Relaxed point defects in HfSi5N8 (Pnma)

Each is one defect in a periodic cell, named by the atoms that it adds and removes. Nearby atoms may have rearranged, and its site needn't be the most stable one. Unless it was free, the lattice is the bulk crystal's, which may come from another functional.

One interstitial Si atom (Hf16N128Si81, charge +4), loosely relaxed in r2SCAN:
225
Lattice="7.7429 -5.9311 0 7.7429 5.9311 0 0 0 27.0735" pbc="T T T"
Si 9.788 -2.225 0.611
Si 2.049 0.738 0.611
Si 9.792 0.743 0.611
Si 9.806 3.707 0.615
N 5.691 -3.721 1.1
N 10.592 -3.71 1.148
N 5.692 -0.734 1.1
N 10.592 -0.739 1.148
N 13.453 -0.734 1.071
N 5.709 2.21 1.072
N 2.852 -0.736 1.17
N 10.595 2.219 1.171
N 8.178 -5.189 1.287
N 8.174 -2.224 1.297
N 8.178 0.741 1.287
N 8.183 3.707 1.268
Si 7.328 -3.711 1.671
Si 7.328 -0.737 1.671
Si 7.341 2.23 1.655
Si 7.341 5.184 1.655
Si 12.049 -0.726 2.05
Si 4.306 2.207 2.05
Si 4.295 -0.738 2.111
Si 12.037 2.22 2.111
N 12.027 -2.225 3.005
N 4.272 -2.224 3.092
N 12 0.702 3.124
N 4.257 0.781 3.124
N 7.191 -3.717 3.429
N 7.191 -0.727 3.429
N 7.224 2.25 3.41
N 7.224 5.168 3.41
Si 7.262 -5.216 4.295
Si 7.217 -2.222 4.315
Si 7.262 0.772 4.295
Si 7.375 3.71 4.335
Si 12.184 -2.221 4.634
Si 4.323 -2.222 4.785
Si 4.326 0.748 4.823
Si 12.068 0.74 4.823
N 8.53 -2.219 5.411
N 0.829 0.635 5.396
N 8.57 0.856 5.399
N 5.974 3.71 5.435
N 5.919 -2.222 5.471
N 3.719 -0.723 5.511
N 13.678 0.691 5.453
N 5.935 0.798 5.453
N 11.461 2.211 5.511
N 8.645 3.711 5.48
N 11.388 -0.902 5.609
N 3.644 2.391 5.611
Hf 9.236 -3.788 6.391
Hf 9.239 -0.651 6.391
Hf 1.867 -0.754 6.479
Hf 9.609 2.244 6.48
Si 11.374 -2.221 6.852
Hf 5.706 -3.696 7.107
Hf 5.707 -0.747 7.108
Hf 13.755 -0.682 7.052
Hf 6.014 2.173 7.05
N 7.699 -3.7 8.042
N 10.061 -2.218 7.966
N 7.699 -0.739 8.043
N 9.933 0.713 8.042
N 2.19 0.781 8.041
N 4.86 3.711 8.006
N 4.881 -2.221 8.139
N 12.674 0.658 8.084
N 4.933 0.831 8.083
N 9.941 3.711 8.067
N 7.722 2.232 8.156
N 7.722 5.19 8.155
Si 8.366 -5.183 8.817
Si 8.3 -2.219 8.758
Si 8.366 0.744 8.818
Si 8.376 3.711 8.833
Si 3.573 0.75 9.134
Si 11.315 0.743 9.135
Si 3.54 -2.22 9.193
Si 11.359 -2.22 9.318
N 3.489 -0.718 10.071
N 11.26 -0.727 10.098
N 3.517 2.219 10.097
N 11.232 2.211 10.072
N 8.36 -2.22 10.436
N 8.323 -5.176 10.494
N 8.323 0.735 10.494
N 8.328 3.71 10.51
Si 8.342 -3.703 11.462
Si 8.342 -0.738 11.463
Si 8.34 2.224 11.476
Si 8.34 5.197 11.476
Si 3.621 -0.734 11.837
Si 11.364 2.224 11.837
Si 11.37 -0.728 11.882
Si 3.628 2.218 11.882
N 4.467 -2.22 12.209
N 12.219 -2.22 12.222
N 4.474 0.74 12.233
N 12.217 0.75 12.233
N 6.886 -3.694 12.378
N 6.886 -0.747 12.378
N 6.885 2.224 12.393
N 6.885 5.197 12.393
N 9.739 -3.696 12.454
N 2.002 -0.731 12.456
N 9.738 -0.749 12.454
N 9.744 2.217 12.456
Si 6.071 -2.221 12.917
Si 6.083 0.739 12.924
Si 13.826 0.751 12.924
Si 6.086 3.711 12.927
Si 9.543 -3.707 14.21
Si 1.806 -0.741 14.207
Si 9.543 -0.743 14.211
Si 9.549 2.223 14.207
N 5.876 -2.224 14.618
N 5.881 0.738 14.622
N 13.625 0.747 14.622
N 5.88 3.708 14.625
N 8.721 -2.225 14.664
N 0.98 0.742 14.661
N 8.723 0.74 14.661
N 8.723 3.706 14.658
N 3.436 -0.743 14.787
N 11.182 -0.742 14.775
N 3.439 2.223 14.775
N 11.178 2.224 14.788
Si 4.252 -2.226 15.287
Si 11.998 -2.225 15.285
Si 4.255 0.738 15.285
Si 11.998 0.742 15.285
Si 7.281 -5.19 15.671
Si 7.276 -2.225 15.669
Si 7.281 0.74 15.671
Si 7.283 3.706 15.67
N 7.3 -3.708 16.592
N 7.3 -0.743 16.592
N 7.303 2.223 16.592
N 7.303 5.189 16.592
N 4.332 -2.228 16.99
N 12.069 -2.228 16.989
N 4.329 0.739 16.989
N 12.072 0.737 16.989
Si 4.276 -0.745 17.95
Si 12.018 -0.745 17.951
Si 4.275 2.22 17.951
Si 12.019 2.22 17.95
Si 7.258 -3.71 18.331
Si 7.258 -0.745 18.33
Si 7.259 2.221 18.331
Si 7.259 5.186 18.331
N 7.915 -5.193 18.956
N 5.653 -3.712 18.987
N 7.915 -2.228 18.957
N 2.948 -0.747 18.991
N 5.653 -0.744 18.986
N 10.691 -0.747 18.992
N 13.396 -0.747 18.986
N 7.915 0.737 18.956
N 2.948 2.218 18.992
N 5.653 2.22 18.986
N 10.691 2.218 18.99
N 7.916 3.703 18.957
Hf 9.754 -2.23 19.969
Hf 2.011 0.736 19.969
Hf 9.754 0.737 19.969
Hf 9.756 3.702 19.97
Hf 5.852 -2.229 20.633
Hf 5.852 0.737 20.635
Hf 13.595 0.735 20.635
Hf 5.852 3.701 20.635
N 6.778 -3.712 21.61
N 9.489 -3.713 21.609
N 1.748 -0.747 21.609
N 6.778 -0.746 21.61
N 9.489 -0.749 21.609
N 6.779 2.219 21.612
N 9.491 2.217 21.609
N 6.779 5.184 21.612
N 4.011 -2.231 21.667
N 11.755 -2.231 21.67
N 4.012 0.736 21.669
N 11.755 0.734 21.669
Si 3.344 -0.748 22.288
Si 11.085 -0.748 22.288
Si 3.342 2.218 22.288
Si 11.087 2.218 22.288
Si 8.105 -3.712 22.645
Si 8.105 -0.748 22.645
Si 8.108 2.218 22.645
Si 8.108 5.185 22.645
N 8.141 -5.193 23.608
N 8.136 -2.23 23.61
N 8.141 0.734 23.608
N 8.146 3.701 23.607
N 3.321 -0.748 24.023
N 11.058 -0.747 24.024
N 3.315 2.218 24.024
N 11.064 2.219 24.023
Si 3.278 -2.23 24.944
Si 11.012 -2.23 24.944
Si 3.272 0.735 24.943
Si 11.015 0.737 24.942
Si 7.991 -5.194 25.308
Si 7.985 -2.229 25.311
Si 7.991 0.735 25.308
Si 7.999 3.702 25.308
N 7.155 -3.713 25.811
N 7.155 -0.746 25.811
N 7.162 2.22 25.796
N 7.162 5.183 25.795
N 4.707 -2.23 25.966
N 9.606 -2.228 25.986
N 12.451 -2.23 25.952
N 1.868 0.734 25.985
N 4.707 0.736 25.954
N 9.611 0.742 25.985
N 12.45 0.735 25.954
N 9.619 3.703 25.988
Si 5.522 -3.715 26.412
Si 5.522 -0.745 26.411
Si 13.274 -0.746 26.387
Si 5.531 2.217 26.388

One interstitial Si atom (Hf16N128Si81, charge +3, atomic moments summing to 0.8 μB), loosely relaxed in r2SCAN:
225
Lattice="7.7429 -5.9311 0 7.7429 5.9311 0 0 0 27.0735" pbc="T T T"
Si 9.778 -2.225 0.607
Si 2.038 0.737 0.606
Si 9.781 0.745 0.606
Si 9.797 3.706 0.613
N 5.684 -3.721 1.099
N 10.583 -3.713 1.126
N 5.684 -0.735 1.099
N 10.583 -0.736 1.125
N 13.447 -0.733 1.066
N 5.704 2.209 1.066
N 2.845 -0.737 1.158
N 10.587 2.219 1.159
N 8.167 -5.188 1.273
N 8.164 -2.224 1.287
N 8.167 0.74 1.273
N 8.171 3.707 1.251
Si 7.321 -3.711 1.68
Si 7.321 -0.737 1.68
Si 7.335 2.23 1.661
Si 7.335 5.184 1.661
Si 12.034 -0.723 2.042
Si 4.291 2.204 2.043
Si 4.283 -0.737 2.116
Si 12.026 2.218 2.117
N 11.988 -2.225 2.969
N 4.255 -2.225 3.086
N 11.98 0.7 3.113
N 4.237 0.782 3.112
N 7.19 -3.717 3.427
N 7.19 -0.727 3.427
N 7.237 2.248 3.404
N 7.237 5.169 3.404
Si 7.234 -5.218 4.307
Si 7.185 -2.222 4.327
Si 7.234 0.774 4.307
Si 7.322 3.709 4.342
Si 12.115 -2.222 4.605
Si 4.295 -2.223 4.791
Si 12.043 0.727 4.827
Si 4.301 0.759 4.827
N 8.531 -5.297 5.425
N 8.484 -2.218 5.434
N 13.648 0.685 5.432
N 5.905 0.803 5.432
N 8.529 0.858 5.427
N 5.897 3.709 5.364
N 5.882 -2.222 5.458
N 3.67 -0.719 5.484
N 11.413 2.205 5.484
N 11.324 -0.906 5.572
N 3.58 2.394 5.574
N 8.54 3.711 5.553
Hf 9.223 -3.78 6.399
Hf 9.226 -0.659 6.398
Hf 1.848 -0.752 6.502
Hf 9.591 2.243 6.502
Si 11.374 -2.222 6.845
Hf 5.723 -3.738 7.108
Hf 13.836 -0.751 7.052
Hf 5.725 -0.704 7.107
Hf 6.093 2.238 7.052
N 10.038 -2.218 7.962
N 12.571 -2.221 8.013
N 9.942 0.703 8.044
N 2.198 0.792 8.043
N 7.7 -3.701 8.073
N 4.903 -2.221 8.114
N 7.7 -0.737 8.074
N 12.684 0.641 8.083
N 4.941 0.846 8.083
N 9.958 3.712 8.069
N 7.766 2.218 8.205
N 7.767 5.206 8.205
Si 8.383 -5.17 8.835
Si 8.295 -2.219 8.765
Si 8.383 0.732 8.835
Si 8.392 3.712 8.843
Si 11.34 0.73 9.12
Si 3.597 0.762 9.12
Si 3.574 -2.22 9.171
Si 11.348 -2.219 9.296
N 3.51 -0.717 10.064
N 11.254 -0.735 10.102
N 3.511 2.227 10.102
N 11.253 2.209 10.064
N 8.37 -2.22 10.45
N 8.344 -5.169 10.515
N 8.344 0.729 10.515
N 8.35 3.711 10.526
Si 8.358 -3.699 11.47
Si 8.358 -0.741 11.47
Si 8.358 2.224 11.478
Si 8.358 5.199 11.479
Si 3.638 -0.733 11.819
Si 11.38 2.223 11.819
Si 11.381 -0.731 11.869
Si 3.638 2.222 11.869
N 4.48 -2.22 12.211
N 12.232 -2.22 12.232
N 4.486 0.743 12.234
N 12.229 0.748 12.234
N 6.901 -3.693 12.39
N 6.901 -0.747 12.391
N 6.902 2.224 12.402
N 6.902 5.198 12.403
N 9.754 -3.691 12.467
N 9.754 -0.753 12.467
N 2.022 -0.729 12.462
N 9.764 2.216 12.461
Si 6.081 -2.22 12.917
Si 6.094 0.74 12.921
Si 13.837 0.75 12.921
Si 6.099 3.711 12.926
Si 9.559 -3.706 14.213
Si 1.823 -0.741 14.204
Si 9.559 -0.744 14.213
Si 9.566 2.222 14.204
N 5.888 -2.224 14.622
N 5.895 0.739 14.625
N 13.638 0.746 14.625
N 5.895 3.708 14.629
N 8.737 -2.225 14.677
N 0.997 0.741 14.67
N 8.739 0.74 14.67
N 8.74 3.706 14.664
N 3.449 -0.744 14.798
N 11.194 -0.743 14.788
N 3.451 2.222 14.788
N 11.191 2.223 14.798
Si 4.265 -2.226 15.287
Si 12.013 -2.226 15.285
Si 4.27 0.738 15.284
Si 12.012 0.742 15.284
Si 7.294 -5.191 15.67
Si 7.288 -2.225 15.669
Si 7.294 0.74 15.67
Si 7.298 3.706 15.669
N 7.309 -3.709 16.597
N 7.309 -0.743 16.597
N 7.314 2.223 16.597
N 7.314 5.188 16.597
N 4.345 -2.227 16.993
N 12.084 -2.227 16.991
N 4.344 0.739 16.991
N 12.087 0.736 16.992
Si 4.283 -0.745 17.948
Si 12.026 -0.745 17.949
Si 4.283 2.221 17.947
Si 12.027 2.22 17.947
Si 7.263 -3.711 18.332
Si 7.262 -0.745 18.332
Si 7.264 2.221 18.332
Si 7.264 5.186 18.332
N 7.917 -5.193 18.964
N 5.658 -3.712 18.99
N 7.916 -2.227 18.964
N 2.953 -0.746 18.989
N 5.657 -0.744 18.991
N 10.696 -0.747 18.99
N 13.401 -0.747 18.99
N 7.917 0.737 18.964
N 2.954 2.218 18.988
N 5.658 2.221 18.989
N 10.697 2.219 18.987
N 7.918 3.704 18.965
Hf 9.76 -2.232 19.967
Hf 2.017 0.738 19.967
Hf 9.76 0.739 19.967
Hf 9.761 3.7 19.968
Hf 5.853 -2.231 20.633
Hf 5.853 0.74 20.635
Hf 13.596 0.737 20.635
Hf 5.854 3.699 20.636
N 6.777 -3.712 21.613
N 9.489 -3.712 21.606
N 1.747 -0.747 21.604
N 6.776 -0.746 21.612
N 9.489 -0.749 21.604
N 6.778 2.22 21.616
N 9.49 2.217 21.605
N 6.777 5.184 21.614
N 4.01 -2.23 21.663
N 11.753 -2.23 21.666
N 4.01 0.736 21.665
N 11.753 0.735 21.665
Si 3.343 -0.748 22.288
Si 11.083 -0.748 22.288
Si 3.341 2.218 22.288
Si 11.086 2.218 22.288
Si 8.107 -3.712 22.645
Si 8.106 -0.748 22.644
Si 8.11 2.218 22.646
Si 8.109 5.185 22.644
N 8.144 -5.194 23.603
N 8.138 -2.229 23.605
N 8.143 0.733 23.604
N 8.151 3.702 23.604
N 3.319 -0.748 24.019
N 11.054 -0.746 24.02
N 3.312 2.218 24.02
N 11.061 2.22 24.019
Si 3.274 -2.23 24.945
Si 11.006 -2.23 24.944
Si 3.267 0.734 24.943
Si 11.01 0.738 24.943
Si 7.984 -5.194 25.306
Si 7.977 -2.229 25.308
Si 7.983 0.735 25.306
Si 7.993 3.702 25.306
N 7.144 -3.713 25.798
N 7.144 -0.746 25.797
N 7.151 2.22 25.781
N 7.151 5.183 25.781
N 12.446 -2.23 25.945
N 4.702 0.735 25.949
N 12.445 0.736 25.948
N 4.702 -2.23 25.962
N 9.598 -2.228 25.977
N 1.86 0.731 25.976
N 9.603 0.745 25.976
N 9.613 3.703 25.981
Si 5.516 -3.715 26.417
Si 5.516 -0.745 26.417
Si 13.268 -0.746 26.389
Si 5.525 2.218 26.389

N in place of one Hf atom (Hf15N129Si80, charge +1), loosely relaxed in r2SCAN:
224
Lattice="7.7429 -5.9311 0 7.7429 5.9311 0 0 0 27.0735" pbc="T T T"
Si 9.874 -2.226 0.634
Si 2.129 0.74 0.624
Si 9.874 3.706 0.634
Si 9.887 0.739 0.658
N 5.804 -3.713 1.072
N 2.951 -0.742 1.104
N 5.799 -0.746 1.079
N 10.696 -0.747 1.121
N 13.547 -0.742 1.072
N 2.952 2.221 1.104
N 5.799 2.221 1.079
N 10.696 2.227 1.122
N 8.257 -5.191 1.268
N 8.255 -2.225 1.269
N 8.253 0.74 1.266
N 8.254 3.706 1.269
Si 7.422 -3.71 1.738
Si 7.419 -0.744 1.742
Si 7.419 2.224 1.742
Si 7.422 5.19 1.738
Si 4.388 -0.742 2.106
Si 12.142 -0.745 2.107
Si 4.389 2.222 2.106
Si 12.142 2.225 2.107
N 4.36 -2.223 3.041
N 12.103 -2.227 3.041
N 4.352 0.74 3.041
N 12.105 0.74 3.04
N 7.291 -3.707 3.45
N 7.293 -0.741 3.452
N 7.293 2.224 3.452
N 7.291 5.19 3.45
Si 7.336 -5.189 4.407
Si 7.337 -2.224 4.408
Si 7.335 0.742 4.409
Si 7.336 3.708 4.409
Si 4.357 -2.223 4.773
Si 12.1 -2.224 4.773
Si 4.356 0.742 4.773
Si 12.101 0.742 4.772
N 5.957 -2.224 5.45
N 3.691 -0.741 5.401
N 11.435 -0.741 5.399
N 3.691 2.225 5.401
N 11.434 2.224 5.399
N 8.661 -5.188 5.45
N 8.662 -2.222 5.451
N 5.955 0.742 5.451
N 8.66 0.743 5.452
N 13.699 0.742 5.451
N 5.956 3.707 5.451
N 8.661 3.708 5.452
Hf 9.594 -3.706 6.431
Hf 1.851 -0.739 6.432
Hf 9.595 -0.738 6.432
Hf 9.595 2.224 6.431
Hf 5.725 -3.704 7.096
Hf 5.725 -0.742 7.098
Hf 13.468 -0.739 7.097
Hf 5.724 2.225 7.098
N 7.567 -3.705 8.114
N 4.788 -2.224 8.07
N 9.827 -2.221 8.068
N 12.531 -2.223 8.069
N 7.567 -0.739 8.115
N 2.084 0.744 8.069
N 4.788 0.741 8.07
N 9.828 0.744 8.069
N 12.531 0.743 8.068
N 7.566 2.226 8.116
N 9.827 3.709 8.068
N 7.567 5.192 8.114
Si 8.228 -5.188 8.754
Si 8.228 -2.222 8.754
Si 8.229 0.744 8.755
Si 8.228 3.709 8.755
Si 3.461 -2.223 9.121
Si 11.205 -2.223 9.121
Si 3.461 0.743 9.121
Si 11.205 0.743 9.12
N 3.413 -0.74 10.069
N 11.159 -0.739 10.069
N 3.413 2.226 10.069
N 11.159 2.225 10.069
N 8.219 -5.189 10.479
N 8.221 -2.225 10.479
N 8.223 0.742 10.479
N 8.221 3.71 10.479
Si 8.25 -3.707 11.422
Si 8.253 -0.741 11.42
Si 8.253 2.226 11.42
Si 8.25 5.192 11.422
Si 3.535 -0.741 11.789
Si 11.281 -0.741 11.788
Si 3.534 2.224 11.789
Si 11.281 2.225 11.788
N 4.371 -2.223 12.244
N 12.113 -2.224 12.244
N 4.371 0.742 12.242
N 12.115 0.742 12.249
N 6.807 -3.707 12.405
N 9.656 -3.712 12.446
N 1.913 -0.739 12.446
N 6.807 -0.742 12.399
N 9.66 -0.746 12.443
N 6.807 2.226 12.399
N 9.66 2.226 12.443
N 6.807 5.192 12.405
Si 5.989 -2.223 12.886
Si 5.99 0.742 12.882
Si 13.733 0.742 12.894
Si 5.989 3.708 12.886
Si 9.468 -3.711 14.168
Si 1.725 -0.743 14.168
Si 9.47 -0.745 14.165
Si 9.47 2.222 14.165
N 5.799 -2.229 14.613
N 5.803 0.74 14.607
N 13.545 0.74 14.627
N 5.799 3.71 14.613
N 8.652 -5.193 14.678
N 8.654 -2.23 14.663
N 8.657 0.739 14.651
N 8.654 3.707 14.662
N 3.342 -0.746 14.821
N 11.083 -0.742 14.832
N 3.342 2.222 14.822
N 11.083 2.217 14.832
Si 4.18 -2.229 15.263
Si 11.923 -2.227 15.263
Si 4.184 0.738 15.254
Si 11.923 0.738 15.271
Si 7.206 -5.193 15.648
Si 7.205 -2.221 15.629
Si 7.213 0.739 15.62
Si 7.205 3.697 15.628
N 7.226 -3.7 16.6
N 7.242 -0.744 16.563
N 7.242 2.22 16.562
N 7.225 5.176 16.6
N 4.309 -2.231 16.99
N 12.052 -2.227 16.99
N 4.315 0.736 16.976
N 12.066 0.736 17.008
Si 12.003 -0.756 17.934
Si 4.292 -0.732 17.927
Si 4.292 2.204 17.926
Si 12.004 2.228 17.933
Si 7.209 -3.686 18.313
Si 7.228 -0.708 18.285
Si 7.228 2.182 18.285
Si 7.207 5.158 18.313
N 7.981 0.737 18.844
N 7.844 -5.196 18.94
N 5.611 -3.702 19.05
N 7.882 -2.203 18.978
N 5.656 -0.78 18.953
N 10.668 -0.775 18.982
N 2.936 -0.733 18.969
N 2.936 2.203 18.968
N 10.67 2.245 18.981
N 5.656 2.251 18.952
N 7.882 3.676 18.978
N 13.353 -0.758 19.051
Hf 9.754 -2.25 19.944
Hf 1.949 0.738 19.876
Hf 9.725 0.737 19.887
Hf 9.754 3.716 19.944
Hf 5.866 -2.094 20.509
Hf 5.868 3.562 20.51
Hf 13.712 0.736 20.672
N 6.944 -3.597 21.503
N 6.944 5.066 21.503
N 9.68 -3.793 21.618
N 4.074 -2.278 21.621
N 11.819 -2.185 21.622
N 9.439 -0.75 21.584
N 1.936 -0.67 21.616
N 11.777 0.734 21.631
N 9.436 2.218 21.585
N 4.506 0.733 21.873
N 6.512 -0.445 21.968
N 5.897 0.732 21.954
N 6.506 1.915 21.977
Si 3.5 -0.81 22.317
Si 11.094 -0.73 22.263
Si 11.093 2.198 22.263
Si 3.502 2.277 22.318
Si 8.22 -3.713 22.611
Si 8.22 5.182 22.61
Si 8.168 -0.702 22.74
Si 8.164 2.171 22.742
N 8.198 -5.197 23.564
N 8.189 -2.219 23.581
N 8.19 3.689 23.581
N 8.277 0.734 23.682
N 3.425 -0.758 24.021
N 11.104 -0.748 23.992
N 3.426 2.227 24.022
N 11.104 2.217 23.992
Si 3.358 -2.245 24.966
Si 11.101 -2.217 24.966
Si 3.365 0.735 24.969
Si 11.093 0.735 24.953
Si 8.067 -5.196 25.299
Si 8.064 -2.235 25.328
Si 8.064 3.706 25.328
Si 8.084 0.735 25.407
N 7.228 -3.717 25.749
N 7.228 5.188 25.749
N 7.225 -0.752 25.771
N 7.226 2.223 25.77
N 4.801 -2.24 25.931
N 12.544 -2.222 25.931
N 4.806 0.735 25.933
N 12.543 0.735 25.915
N 9.686 -2.228 25.968
N 1.945 0.737 25.957
N 9.708 0.737 26.002
N 9.686 3.703 25.968
Si 5.617 -3.72 26.428
Si 5.609 -0.754 26.44
Si 13.36 -0.742 26.428
Si 5.609 2.224 26.439

N in place of one Hf atom (Hf15N129Si80, charge -1), loosely relaxed in r2SCAN:
224
Lattice="7.7429 -5.9311 0 7.7429 5.9311 0 0 0 27.0735" pbc="T T T"
Si 9.851 -2.222 0.637
Si 2.101 0.742 0.621
Si 9.851 3.705 0.637
Si 9.867 0.742 0.667
N 5.781 -3.707 1.088
N 2.922 -0.739 1.128
N 5.773 -0.74 1.093
N 13.524 -0.745 1.088
N 2.922 2.223 1.129
N 5.773 2.219 1.093
N 10.671 -0.746 1.154
N 10.67 2.229 1.154
N 8.235 -5.189 1.293
N 8.236 -2.223 1.294
N 8.238 0.742 1.296
N 8.236 3.707 1.294
Si 7.4 -3.707 1.738
Si 7.395 -0.741 1.739
Si 7.395 2.225 1.739
Si 7.4 5.191 1.738
Si 4.365 -0.739 2.11
Si 12.123 -0.744 2.114
Si 4.365 2.222 2.11
Si 12.122 2.227 2.115
N 4.345 -2.22 3.059
N 12.088 -2.227 3.059
N 4.334 0.742 3.058
N 12.094 0.742 3.058
N 7.275 -3.705 3.46
N 7.276 -0.739 3.461
N 7.275 2.226 3.461
N 7.276 5.192 3.46
Si 7.329 -5.187 4.407
Si 7.33 -2.222 4.407
Si 7.327 0.744 4.407
Si 7.33 3.709 4.407
Si 4.356 -2.221 4.782
Si 12.099 -2.223 4.782
Si 4.353 0.743 4.782
Si 12.1 0.743 4.782
N 8.659 -5.185 5.45
N 3.694 -0.739 5.422
N 11.438 -0.739 5.419
N 3.694 2.227 5.422
N 11.438 2.227 5.419
N 5.956 -2.222 5.461
N 8.66 -2.22 5.451
N 5.953 0.744 5.462
N 8.657 0.746 5.451
N 13.699 0.744 5.463
N 5.956 3.71 5.462
N 8.66 3.71 5.451
Hf 9.589 -3.705 6.434
Hf 1.846 -0.735 6.434
Hf 9.591 -0.734 6.433
Hf 9.591 2.225 6.433
Hf 5.728 -3.7 7.102
Hf 5.728 -0.741 7.103
Hf 13.471 -0.739 7.103
Hf 5.727 2.229 7.103
N 7.576 -3.702 8.112
N 4.796 -2.221 8.08
N 9.835 -2.218 8.065
N 12.54 -2.22 8.08
N 7.576 -0.736 8.113
N 2.092 0.747 8.067
N 4.798 0.744 8.08
N 9.836 0.747 8.068
N 12.541 0.745 8.078
N 7.576 2.229 8.114
N 9.835 3.711 8.066
N 7.577 5.195 8.112
Si 8.238 -5.185 8.757
Si 8.238 -2.219 8.757
Si 8.239 0.746 8.758
Si 8.238 3.712 8.757
Si 3.466 -2.221 9.127
Si 11.209 -2.22 9.127
Si 3.467 0.745 9.127
Si 11.211 0.746 9.127
N 3.416 -0.738 10.068
N 11.163 -0.737 10.068
N 3.417 2.229 10.068
N 11.163 2.227 10.069
N 8.233 -5.186 10.475
N 8.235 -2.222 10.476
N 8.238 0.745 10.477
N 8.235 3.712 10.476
Si 8.268 -3.705 11.426
Si 8.271 -0.739 11.425
Si 8.27 2.229 11.425
Si 8.268 5.195 11.426
Si 3.553 -0.738 11.794
Si 11.3 -0.738 11.795
Si 3.553 2.227 11.794
Si 11.3 2.227 11.795
N 4.397 -2.22 12.229
N 12.14 -2.221 12.228
N 4.396 0.745 12.223
N 12.142 0.745 12.234
N 6.824 -3.705 12.395
N 9.675 -3.71 12.438
N 1.932 -0.736 12.438
N 6.823 -0.74 12.39
N 9.679 -0.745 12.437
N 6.823 2.229 12.39
N 9.679 2.23 12.437
N 6.824 5.195 12.395
Si 6.011 -2.222 12.897
Si 6.009 0.745 12.889
Si 13.755 0.745 12.907
Si 6.011 3.712 12.897
Si 9.492 -3.709 14.171
Si 1.749 -0.74 14.171
Si 9.493 -0.742 14.17
Si 9.493 2.225 14.17
N 5.825 -2.235 14.612
N 8.675 -2.23 14.647
N 5.822 0.743 14.6
N 8.675 0.741 14.629
N 13.574 0.743 14.628
N 5.825 3.721 14.611
N 8.674 3.712 14.646
N 8.674 -5.19 14.662
N 3.373 -0.746 14.79
N 11.112 -0.734 14.804
N 3.373 2.227 14.79
N 11.112 2.216 14.804
Si 4.201 -2.23 15.271
Si 11.944 -2.219 15.27
Si 4.202 0.741 15.262
Si 11.95 0.741 15.286
Si 7.233 -2.228 15.648
Si 7.238 0.741 15.625
Si 7.233 3.71 15.648
Si 7.236 -5.19 15.672
N 7.279 -0.742 16.543
N 7.28 2.224 16.542
N 7.273 -3.707 16.61
N 7.272 5.188 16.609
N 4.307 -2.236 16.974
N 12.05 -2.216 16.973
N 4.302 0.739 16.966
N 12.089 0.738 17.002
Si 4.309 -0.737 17.932
Si 4.313 2.215 17.93
Si 12.043 -0.754 17.952
Si 12.046 2.231 17.951
Si 7.267 -0.711 18.287
Si 7.27 2.19 18.285
Si 7.274 -3.701 18.359
Si 7.271 5.179 18.359
N 8.042 0.739 18.8
N 7.943 -2.197 18.944
N 5.692 -0.791 18.89
N 5.694 2.268 18.889
N 7.943 3.676 18.944
N 7.931 -5.193 19.016
N 5.663 -3.681 19.026
N 2.975 -0.767 18.983
N 10.725 -0.753 19.007
N 13.403 -0.772 19.026
N 2.978 2.242 18.979
N 10.729 2.227 19.005
Hf 9.767 0.742 19.911
Hf 9.759 -2.24 19.955
Hf 2.16 0.744 20.026
Hf 9.76 3.703 19.954
Hf 5.796 -2.007 20.557
Hf 5.798 3.481 20.556
Hf 13.685 0.738 20.654
N 6.43 0.737 21.253
N 9.462 -3.651 21.61
N 6.75 -3.565 21.579
N 1.719 -0.808 21.606
N 9.547 -0.734 21.612
N 9.545 2.203 21.616
N 6.751 5.04 21.577
N 11.788 -2.261 21.684
N 4.042 -2.199 21.683
N 6.869 -0.434 21.688
N 3.867 0.735 21.671
N 11.835 0.736 21.69
N 6.865 1.907 21.69
Si 11.164 -0.752 22.283
Si 3.323 -0.717 22.298
Si 3.325 2.188 22.297
Si 11.164 2.223 22.282
Si 8.071 -3.677 22.611
Si 8.072 5.151 22.609
Si 8.258 -0.699 22.73
Si 8.255 2.173 22.732
N 8.105 -5.195 23.563
N 8.147 -2.196 23.611
N 8.146 3.671 23.61
N 8.297 0.737 23.703
N 3.339 -0.754 24.039
N 11.111 -0.747 24.026
N 3.339 2.227 24.039
N 11.11 2.22 24.025
Si 3.326 -2.229 24.962
Si 11.069 -2.229 24.962
Si 3.317 0.737 24.953
Si 11.078 0.737 24.963
Si 8.03 -5.194 25.286
Si 8.038 -2.222 25.331
Si 8.038 3.696 25.331
Si 8.071 0.737 25.402
N 7.205 -3.708 25.775
N 7.208 -0.74 25.81
N 7.207 2.214 25.81
N 7.204 5.182 25.775
N 4.77 -2.227 25.955
N 9.659 -2.214 25.992
N 12.513 -2.23 25.955
N 1.902 0.739 25.975
N 4.762 0.737 25.951
N 9.692 0.739 26.028
N 12.521 0.737 25.951
N 9.658 3.692 25.992
Si 5.592 -3.71 26.431
Si 5.581 -0.743 26.438
Si 13.335 -0.747 26.431
Si 5.581 2.217 26.439
